Relaxed structures: Fd-3m LaMg2(100) on P-62m TaN(11-20)

2 cells of LaMg2(100) on 3 of TaN(11-20), with [010] along [0001]; the film is strained by +2.7% and −0.5% in the plane and −0.4% along its normal. The learned potential PET-MAD placed the film on the substrate, for up to three pairs of terminations. DFT then relaxed up to 6 Å on each side of the interface, with the rest of the substrate held and the rest of the film rigid, and the same atoms of each slab alone.

The interface (12 La, 24 Mg, 45 N and 45 Ta atoms), relaxed in r2SCAN+rVV10:
126
Lattice="8.7149 0 0 0 8.9941 0 0 0 38.4" pbc="T T F"
Ta 0.001 0.013 7.223
Ta 2.905 0.013 7.223
Ta 5.811 0.013 7.223
N 0.002 4.512 7.478
N 2.907 4.512 7.478
N 5.812 4.512 7.478
Ta 1.455 2.999 7.578
Ta 4.36 2.999 7.578
Ta 7.265 2.999 7.578
Ta 1.452 6.022 7.57
Ta 4.357 6.022 7.57
Ta 7.262 6.022 7.57
N 0.003 1.608 8.418
N 2.908 1.608 8.418
N 5.813 1.608 8.418
N 0 7.407 8.414
N 2.905 7.407 8.414
N 5.81 7.407 8.414
Ta 0 4.498 9.855
Ta 2.905 4.498 9.855
Ta 5.81 4.498 9.855
Ta 1.455 1.494 10.017
Ta 4.36 1.494 10.017
Ta 7.265 1.494 10.017
Ta 1.454 7.506 10.017
Ta 4.359 7.506 10.017
Ta 7.264 7.506 10.017
N 0.001 0.003 10.58
N 2.906 0.003 10.58
N 5.811 0.003 10.58
N 0.001 2.785 10.964
N 2.905 2.785 10.964
N 5.811 2.785 10.964
N 0.002 6.211 10.961
N 2.906 6.211 10.961
N 5.811 6.211 10.961
Ta 0 0 12.578
Ta 2.905 0 12.578
Ta 5.81 0 12.578
Ta 1.452 2.998 12.578
Ta 4.357 2.998 12.578
Ta 7.262 2.998 12.578
Ta 1.452 5.996 12.578
Ta 4.357 5.996 12.578
Ta 7.262 5.996 12.578
N 0 4.497 13.134
N 2.905 4.497 13.134
N 5.81 4.497 13.134
N 0 1.766 13.597
N 2.905 1.766 13.597
N 5.81 1.766 13.597
N 0 7.228 13.597
N 2.905 7.228 13.597
N 5.81 7.228 13.597
Ta 1.455 1.495 15.172
Ta 4.355 1.498 15.171
Ta 7.262 1.501 15.171
Ta 2.905 4.497 15.176
Ta 5.811 4.5 15.176
Ta 8.713 4.493 15.175
Ta 1.454 7.495 15.172
Ta 4.355 7.498 15.173
Ta 7.263 7.492 15.172
N 0.007 -0.001 15.714
N 5.803 -0.001 15.714
N 2.905 -0.001 15.769
N 2.904 2.716 16.17
N 5.818 2.729 16.177
N 8.705 2.721 16.187
N 2.905 6.277 16.171
N 5.82 6.272 16.188
N 8.706 6.263 16.177
Ta 0.042 0.021 17.74
Ta 1.446 2.964 17.749
Ta 4.363 6.026 17.748
Ta 5.767 8.967 17.74
Ta 4.372 2.958 17.755
Ta 7.255 2.965 17.777
Ta 1.438 6.034 17.756
Ta 7.269 6.025 17.779
Ta 2.904 8.993 17.834
N 2.904 4.495 18.217
N 0.003 4.465 18.413
N 5.806 4.524 18.412
N 5.826 1.748 18.751
N 2.935 1.849 18.824
N 8.71 1.797 18.847
N 2.873 7.143 18.824
N 5.813 7.191 18.848
N 8.697 7.241 18.752
La 7.262 8.988 20.344
Mg 1.612 1.276 20.354
Mg 4.197 7.709 20.354
Mg 8.416 3.51 20.472
La 2.902 4.49 20.477
Mg 6.103 5.471 20.472
La 4.82 1.975 20.965
La 0.992 7.011 20.964
Mg 8.371 1.183 23.039
Mg 1.713 3.206 23.031
Mg 4.093 5.769 23.031
Mg 6.148 7.795 23.037
La 7.26 4.491 23.634
La 2.902 8.987 23.809
Mg 6.17 1.116 25.026
Mg 3.992 3.365 25.026
Mg 1.813 5.613 25.026
Mg 8.349 7.862 25.026
La 0.724 2.24 26.116
La 5.081 6.738 26.116
Mg 3.995 1.108 27.163
Mg 6.167 3.367 27.166
Mg 8.353 5.606 27.163
Mg 1.809 7.864 27.166
La 2.898 4.492 28.36
La 7.256 8.99 28.36
Mg 1.833 1.108 29.319
Mg 8.322 3.37 29.324
Mg 6.191 5.605 29.319
Mg 3.965 7.867 29.324
La 5.08 2.229 30.323
La 0.722 6.726 30.323
Mg 8.347 1.093 31.35
Mg 3.989 5.59 31.35
Mg 1.818 3.38 31.35
Mg 6.175 7.877 31.35

The strained slab of Fd-3m LaMg2(100) alone (12 La and 24 Mg atoms), relaxed in r2SCAN+rVV10:
36
Lattice="8.7149 0 0 0 8.9941 0 0 0 25.6" pbc="T T F"
La 2.72 4.654 7.081
La 7.41 8.796 7.082
Mg 1.851 1.131 7.821
Mg 8.27 3.328 7.819
Mg 6.147 5.548 7.814
Mg 3.972 7.9 7.814
La 0.701 6.731 8.809
La 5.058 2.231 8.914
Mg 8.337 1.079 10.027
Mg 1.784 3.382 10.028
Mg 3.95 5.616 10.028
Mg 6.171 7.838 10.027
La 7.227 4.463 11.146
La 2.898 8.99 11.146
Mg 6.152 1.106 12.18
Mg 3.974 3.355 12.18
Mg 1.795 5.603 12.18
Mg 8.331 7.852 12.18
La 0.706 2.23 13.27
La 5.063 6.728 13.27
Mg 3.977 1.098 14.317
Mg 6.149 3.357 14.32
Mg 8.335 5.595 14.317
Mg 1.791 7.854 14.32
La 2.88 4.482 15.514
La 7.238 8.979 15.514
Mg 1.815 1.098 16.473
Mg 8.304 3.36 16.478
Mg 6.173 5.595 16.473
Mg 3.947 7.857 16.478
La 5.062 2.219 17.477
La 0.704 6.716 17.477
Mg 8.329 1.083 18.504
Mg 1.8 3.37 18.504
Mg 3.971 5.58 18.504
Mg 6.157 7.867 18.504

The interface (12 La, 24 Mg, 45 N and 45 Ta atoms), relaxed in r2SCAN+rVV10:
126
Lattice="8.7149 0 0 0 8.9941 0 0 0 38.4" pbc="T T F"
Ta 0.001 0.013 6.929
Ta 2.905 0.013 6.929
Ta 5.811 0.013 6.929
N 0.002 4.512 7.184
N 2.907 4.512 7.184
N 5.812 4.512 7.184
Ta 1.455 2.999 7.284
Ta 4.36 2.999 7.284
Ta 7.265 2.999 7.284
Ta 1.452 6.022 7.276
Ta 4.357 6.022 7.276
Ta 7.262 6.022 7.276
N 0.003 1.608 8.124
N 2.908 1.608 8.124
N 5.813 1.608 8.124
N 0 7.407 8.119
N 2.905 7.407 8.119
N 5.81 7.407 8.119
Ta 0 4.498 9.56
Ta 2.905 4.498 9.56
Ta 5.81 4.498 9.56
Ta 1.455 1.494 9.723
Ta 4.36 1.494 9.723
Ta 7.265 1.494 9.723
Ta 1.454 7.506 9.723
Ta 4.359 7.506 9.723
Ta 7.264 7.506 9.723
N 0.001 0.003 10.285
N 2.906 0.003 10.285
N 5.811 0.003 10.285
N 0.001 2.785 10.67
N 2.905 2.785 10.67
N 5.811 2.785 10.67
N 0.002 6.211 10.667
N 2.906 6.211 10.667
N 5.811 6.211 10.667
Ta 0 0 12.283
Ta 2.905 0 12.283
Ta 5.81 0 12.283
Ta 1.452 2.998 12.283
Ta 4.357 2.998 12.283
Ta 7.262 2.998 12.283
Ta 1.452 5.996 12.283
Ta 4.357 5.996 12.283
Ta 7.262 5.996 12.283
N 0 4.497 12.84
N 2.905 4.497 12.84
N 5.81 4.497 12.84
N 0 1.766 13.303
N 2.905 1.766 13.303
N 5.81 1.766 13.303
N 0 7.228 13.303
N 2.905 7.228 13.303
N 5.81 7.228 13.303
Ta 1.454 1.496 14.888
Ta 4.355 1.494 14.884
Ta 7.264 1.49 14.878
Ta 0 4.502 14.874
Ta 2.905 4.493 14.874
Ta 5.81 4.497 14.871
Ta 1.451 7.498 14.888
Ta 4.356 7.505 14.878
Ta 7.265 7.5 14.884
N 2.904 0.003 15.489
N 5.81 0 15.467
N 0.001 8.991 15.489
N 0.002 2.729 15.864
N 2.91 2.725 15.885
N 5.809 2.717 15.857
N 2.903 6.266 15.864
N 5.811 6.278 15.857
N 8.71 6.27 15.885
Ta 7.254 2.996 17.421
Ta 4.367 5.999 17.421
Ta 2.93 0.032 17.546
Ta 5.81 0 17.52
Ta 1.448 2.963 17.458
Ta 4.387 3.007 17.454
Ta 1.457 6.032 17.458
Ta 7.234 5.988 17.454
Ta 8.69 8.963 17.546
N 5.81 4.498 17.966
N 2.914 4.501 18.076
N 8.706 4.495 18.075
N 8.711 1.792 18.415
N 2.909 7.203 18.415
N 2.937 1.869 18.529
N 5.869 1.851 18.482
N 5.751 7.144 18.482
N 8.683 7.126 18.529
Mg 4.492 1.228 19.917
Mg 7.128 7.765 19.918
Mg 2.659 3.566 20.036
Mg 0.245 5.424 20.035
La 7.776 2.029 20.516
La 3.845 6.96 20.515
Mg 2.503 1.166 22.189
Mg 4.674 3.383 22.224
Mg 6.944 5.603 22.222
Mg 0.402 7.819 22.191
La 1.45 4.494 23.208
La 5.807 8.991 23.237
Mg 0.331 1.128 24.285
Mg 6.897 3.342 24.288
Mg 4.724 5.64 24.287
Mg 2.575 7.853 24.286
La 3.635 2.238 25.442
La 7.993 6.735 25.442
Mg 6.903 1.114 26.532
Mg 0.367 3.363 26.532
Mg 2.546 5.611 26.532
Mg 4.724 7.86 26.532
La 5.81 4.49 27.593
La 1.453 8.988 27.593
Mg 4.721 1.119 28.663
Mg 2.546 3.362 28.662
Mg 0.364 5.616 28.663
Mg 6.904 7.859 28.662
La 7.993 2.239 29.811
La 3.636 6.736 29.811
Mg 2.513 1.116 30.844
Mg 4.747 3.353 30.845
Mg 6.87 5.613 30.844
Mg 0.39 7.849 30.845
La 1.455 4.491 31.611
La 5.813 8.988 31.611

The strained slab of Fd-3m LaMg2(100) alone (12 La and 24 Mg atoms), relaxed in r2SCAN+rVV10:
36
Lattice="8.7149 0 0 0 8.9941 0 0 0 25.6" pbc="T T F"
Mg 4.728 1.065 7.04
Mg 2.533 3.395 7.041
Mg 0.37 5.562 7.04
Mg 6.89 7.892 7.041
La 7.989 2.229 8.064
La 3.631 6.726 8.064
Mg 2.523 1.091 9.097
Mg 4.739 3.371 9.097
Mg 6.881 5.588 9.097
Mg 0.382 7.869 9.097
La 1.453 4.48 10.086
La 5.811 8.977 10.086
Mg 0.349 1.11 11.249
Mg 4.707 5.607 11.249
Mg 6.916 3.353 11.25
Mg 2.558 7.85 11.25
La 3.635 2.23 12.333
La 7.992 6.727 12.333
Mg 6.903 1.106 13.424
Mg 0.366 3.355 13.424
Mg 2.545 5.603 13.424
Mg 4.724 7.852 13.424
La 5.809 4.482 14.484
La 1.452 8.979 14.484
Mg 4.721 1.111 15.555
Mg 2.545 3.354 15.553
Mg 0.363 5.608 15.555
Mg 6.903 7.851 15.553
La 7.992 2.231 16.703
La 3.635 6.728 16.703
Mg 2.512 1.108 17.736
Mg 4.746 3.345 17.736
Mg 6.869 5.605 17.736
Mg 0.389 7.841 17.736
La 1.455 4.483 18.502
La 5.812 8.98 18.502

The interface (12 La, 24 Mg, 45 N and 45 Ta atoms), relaxed in r2SCAN+rVV10:
126
Lattice="8.7149 0 0 0 8.9941 0 0 0 38.4" pbc="T T F"
Ta 0.001 0.013 6.596
Ta 2.905 0.013 6.596
Ta 5.811 0.013 6.596
N 0.002 4.512 6.851
N 2.907 4.512 6.851
N 5.812 4.512 6.851
Ta 1.452 6.022 6.942
Ta 4.357 6.022 6.942
Ta 7.262 6.022 6.942
Ta 1.455 2.999 6.95
Ta 4.36 2.999 6.95
Ta 7.265 2.999 6.95
N 0.003 1.608 7.79
N 2.908 1.608 7.79
N 5.813 1.608 7.79
N 0 7.407 7.786
N 2.905 7.407 7.786
N 5.81 7.407 7.786
Ta 0 4.498 9.227
Ta 2.905 4.498 9.227
Ta 5.81 4.498 9.227
Ta 1.455 1.494 9.389
Ta 4.36 1.494 9.389
Ta 7.265 1.494 9.389
Ta 1.454 7.506 9.389
Ta 4.359 7.506 9.389
Ta 7.264 7.506 9.389
N 0.001 0.003 9.952
N 2.906 0.003 9.952
N 5.811 0.003 9.952
N 0.001 2.785 10.336
N 2.905 2.785 10.336
N 5.811 2.785 10.336
N 0.002 6.211 10.333
N 2.906 6.211 10.333
N 5.811 6.211 10.333
Ta 0 0 11.95
Ta 2.905 0 11.95
Ta 5.81 0 11.95
Ta 1.452 2.998 11.95
Ta 4.357 2.998 11.95
Ta 7.262 2.998 11.95
Ta 1.452 5.996 11.95
Ta 4.357 5.996 11.95
Ta 7.262 5.996 11.95
N 0 4.497 12.507
N 2.905 4.497 12.507
N 5.81 4.497 12.507
N 0 1.766 12.97
N 2.905 1.766 12.97
N 5.81 1.766 12.97
N 0 7.228 12.97
N 2.905 7.228 12.97
N 5.81 7.228 12.97
Ta 1.452 1.496 14.533
Ta 4.362 1.508 14.549
Ta 2.911 4.497 14.542
Ta 8.706 4.495 14.546
Ta 1.451 7.491 14.547
Ta 7.257 1.507 14.552
Ta 5.812 4.496 14.556
Ta 4.36 7.483 14.555
Ta 7.26 7.485 14.558
N 8.713 0 15.096
N 2.907 8.992 15.106
N 5.806 8.993 15.088
N 2.926 2.728 15.529
N 8.683 2.726 15.536
N 2.918 6.259 15.55
N 5.82 2.74 15.578
N 5.811 6.253 15.586
N 8.701 6.262 15.559
Ta 2.898 0.03 17.147
Ta 5.806 0.018 17.122
Ta 8.712 0.037 17.14
Ta 1.44 2.94 17.058
Ta 1.445 5.997 17.105
Ta 4.358 3.002 17.153
Ta 7.278 2.963 17.22
Ta 7.273 6.019 17.184
Ta 4.358 6.052 17.201
N 2.874 4.497 17.732
N 0.065 4.48 17.755
N 5.814 4.508 17.855
N 0.013 1.785 18.114
N 2.894 1.835 18.139
N 5.801 1.76 18.14
N 2.891 7.23 18.07
N 5.827 7.231 18.141
N 8.701 7.239 18.16
Mg 4.318 1.337 19.608
Mg 1.544 7.417 19.57
La 1.828 3.794 19.909
Mg 5.559 4.421 20.029
La 7.128 8.154 19.959
Mg 3.879 7.244 21.301
Mg 7.67 2.629 21.449
Mg 1.646 0.548 21.494
La 0.681 6.186 22.675
La 4.704 1.343 22.836
Mg 3.839 4.81 23.222
Mg 8.097 0.414 23.496
Mg 1.507 2.755 23.472
Mg 5.999 7.08 23.454
La 7.063 3.791 24.579
La 2.712 8.275 24.592
Mg 5.947 0.405 25.719
Mg 3.769 2.654 25.719
Mg 1.59 4.902 25.719
Mg 8.126 7.151 25.719
La 0.504 1.532 26.761
La 4.862 6.029 26.761
Mg 3.762 0.387 27.865
Mg 5.948 2.648 27.852
Mg 8.119 4.884 27.865
Mg 1.591 7.145 27.852
La 2.673 3.788 28.974
La 7.03 8.285 28.974
Mg 1.548 0.377 30.028
Mg 5.905 4.874 30.028
Mg 8.118 2.637 30.076
Mg 3.761 7.134 30.076
La 4.821 1.541 30.935
La 0.463 6.038 30.935
Mg 7.853 0.135 31.947
Mg 3.496 4.632 31.947

The strained slab of Fd-3m LaMg2(100) alone (12 La and 24 Mg atoms), relaxed in r2SCAN+rVV10:
36
Lattice="8.7149 0 0 0 8.9941 0 0 0 25.6" pbc="T T F"
Mg 3.71 0.484 6.494
Mg 1.401 7.041 6.5
La 2.538 3.76 7.544
La 6.907 8.238 7.52
Mg 1.42 0.424 8.479
Mg 7.953 2.645 8.452
Mg 5.844 4.864 8.455
Mg 3.681 7.105 8.486
La 4.703 1.505 9.508
La 0.374 6.024 9.508
Mg 7.975 0.399 10.634
Mg 1.453 2.652 10.636
Mg 3.639 4.874 10.635
Mg 5.842 7.126 10.638
La 6.921 3.769 11.798
La 2.574 8.268 11.788
Mg 5.81 0.392 12.816
Mg 3.631 2.641 12.816
Mg 1.452 4.889 12.816
Mg 7.988 7.138 12.816
La 0.367 1.519 13.859
La 4.724 6.016 13.859
Mg 5.811 2.635 14.95
Mg 1.453 7.132 14.95
Mg 3.624 0.374 14.962
Mg 7.981 4.871 14.962
La 2.535 3.775 16.072
La 6.893 8.272 16.072
Mg 1.41 0.364 17.126
Mg 5.768 4.861 17.126
Mg 7.98 2.624 17.173
Mg 3.623 7.121 17.173
La 4.683 1.528 18.033
La 0.325 6.025 18.033
Mg 7.715 0.122 19.045
Mg 3.358 4.619 19.045
